Relaxed structures from a DFT study of gaseous RhCl(CO)2; name: dicarbonylchlororhodium

They can include metastable forms and fragments. An ion may have rearranged or come apart. Learned potentials proposed many of the starting structures.

The neutral form of RhCl(CO)2 (2 C, 1 Cl, 2 O and 1 Rh atoms, singlet), relaxed in ωB97X-D3(BJ):
6
pbc="F F F"
Rh 0.418 -0.193 -0.732
Cl 0.942 -2.172 -1.652
C 0.115 1.576 -0.197
O -0.067 2.648 0.126
C -0.438 -0.746 0.762
O -0.97 -1.114 1.693

The cation of RhCl(CO)2 (2 C, 1 Cl, 2 O and 1 Rh atoms, charge +1, doublet), relaxed in ωB97X-D3(BJ):
6
pbc="F F F"
Rh 0.184 -0.183 -0.848
Cl 0.766 -2.187 -1.544
C -0.332 1.716 -0.368
O -0.616 2.761 -0.094
C 0.038 -0.841 0.911
O -0.04 -1.264 1.942

The anion of RhCl(CO)2 (2 C, 1 Cl, 2 O and 1 Rh atoms, charge -1, doublet), relaxed in ωB97X-D3(BJ):
6
pbc="F F F"
Rh 0.35 -0.453 -0.502
Cl 1.543 -1.613 -2.22
C 0.137 1.364 -0.272
O -0.105 2.453 0.036
C -0.642 -0.848 0.998
O -1.283 -0.903 1.96
